Relaxed structures from a DFT study of the aqueous cleavage of the Si-C bond of Si(OH)3-CH2SiH3 (a cluster model of SiC or SiCO) by HF; 4 further explicit waters

They can include metastable forms and fragments. Learned potentials proposed many of the starting structures.

The reactants' complex (1 C, 1 F, 17 H, 7 O and 2 Si atoms, singlet), relaxed in B3LYP-D4 in a continuum of water:
28
pbc="F F F"
O 0.701 1.131 -0.562
Si 0.652 -0.482 -0.825
O -0.614 -1.193 -0.046
O 2.083 -1.05 -0.199
C 0.487 -0.819 -2.631
Si -1.167 -0.415 -3.421
F -0.387 -1.722 2.531
O 2.954 0.177 2.123
O -2.828 0.443 0.457
O 0.499 0.373 3.151
O -0.863 2.004 1.49
H 0.19 1.523 0.188
H -0.52 -1.447 0.907
H 2.296 -1.991 -0.292
H 0.7 -1.887 -2.816
H 1.267 -0.241 -3.158
H -2.238 -1.295 -2.888
H -1.102 -0.606 -4.893
H -1.553 0.995 -3.156
H 0.023 -0.75 2.848
H 3.373 1.017 1.882
H 2.741 -0.261 1.267
H -3.211 0.783 -0.366
H -2.143 -0.202 0.171
H -0.001 1.042 2.611
H 1.436 0.378 2.798
H -1.695 1.566 1.172
H -1.08 2.934 1.656

The products' complex (1 C, 1 F, 17 H, 7 O and 2 Si atoms, singlet), relaxed in B3LYP-D4 in a continuum of water:
28
pbc="F F F"
O -0.527 -0.568 0.805
Si 0.238 0.651 1.564
O 1.08 0.197 2.873
O -0.794 1.803 2.013
C -0.495 1.117 -2.578
Si 1.185 0.32 -2.76
F 1.295 1.274 0.504
O -3.02 -0.263 -0.344
O 2.666 -1.985 2.498
O 0.959 -2.726 0.418
O -2.838 2.355 0.415
H -0.008 -1.403 0.603
H 1.697 -0.573 2.794
H 3.588 -1.787 2.267
H -1.293 0.387 -2.792
H -0.599 1.957 -3.284
H 2.28 1.284 -2.472
H 1.346 -0.848 -1.857
H 1.376 -0.167 -4.155
H -0.643 1.501 -1.558
H -2.122 -0.458 0.012
H -2.935 -0.36 -1.304
H -1.567 2.052 1.426
H 2.72 -2.6 3.248
H 1.648 -2.574 1.105
H 1.424 -2.645 -0.429
H -3.63 2.622 0.905
H -3.029 1.44 0.084

An intermediate (1 C, 1 F, 17 H, 7 O and 2 Si atoms, singlet), relaxed in B3LYP-D4 in a continuum of water:
28
pbc="F F F"
O 0.906 -0.581 0.434
Si 0.572 -1.147 -1.029
O 1.797 -1.016 -2.045
O -0.445 -2.298 -1.276
C -1.684 1.844 0.137
Si -0.604 1.686 -1.353
F -2.639 -2.695 -0.544
O -0.566 -0.851 2.5
O -3.095 -1.242 1.658
O 2.944 1.263 0.909
O 3.713 0.689 -1.637
H 0.296 -0.72 1.25
H 2.546 -0.345 -1.9
H -1.618 -2.502 -0.873
H -1.905 2.911 0.307
H -2.634 1.31 -0.017
H -1.218 2.109 -2.63
H 0.775 2.193 -1.212
H -0.422 0.171 -1.634
H -1.183 1.44 1.029
H -0.302 -1.624 3.023
H -1.513 -1.018 2.238
H -3.633 -1.771 2.265
H -2.989 -1.8 0.852
H 2.218 0.603 0.861
H 3.55 0.924 1.586
H 3.604 1.477 -2.191
H 3.533 0.992 -0.71

An intermediate (1 C, 1 F, 17 H, 7 O and 2 Si atoms, singlet), relaxed in B3LYP-D4 in a continuum of water:
28
pbc="F F F"
O 2.516 -1.144 0.928
Si 0.833 -1.212 0.858
O 0.839 0.614 0.981
O -0.068 -1.281 2.299
C -0.108 -1.164 -0.763
Si 0.924 -1.458 -2.29
F 0.91 -2.965 0.837
O 1.229 2.251 -1.222
O -2.597 -0.222 2.112
O -1.482 2.494 -1.346
O -1.312 1.818 1.157
H 2.924 -2.022 0.938
H 1.438 0.941 1.669
H -0.181 -2.192 2.61
H -0.634 -0.205 -0.894
H -0.871 -1.961 -0.744
H 0.086 -1.447 -3.52
H 1.622 -2.77 -2.238
H 1.965 -0.407 -2.461
H -3.108 -0.746 1.476
H 1.199 1.619 -0.464
H 1.685 1.773 -1.931
H -1.734 -0.7 2.213
H -1.739 3.415 -1.508
H -0.496 2.468 -1.457
H -0.361 1.305 1.107
H -1.964 1.102 1.456
H -1.516 2.097 0.202
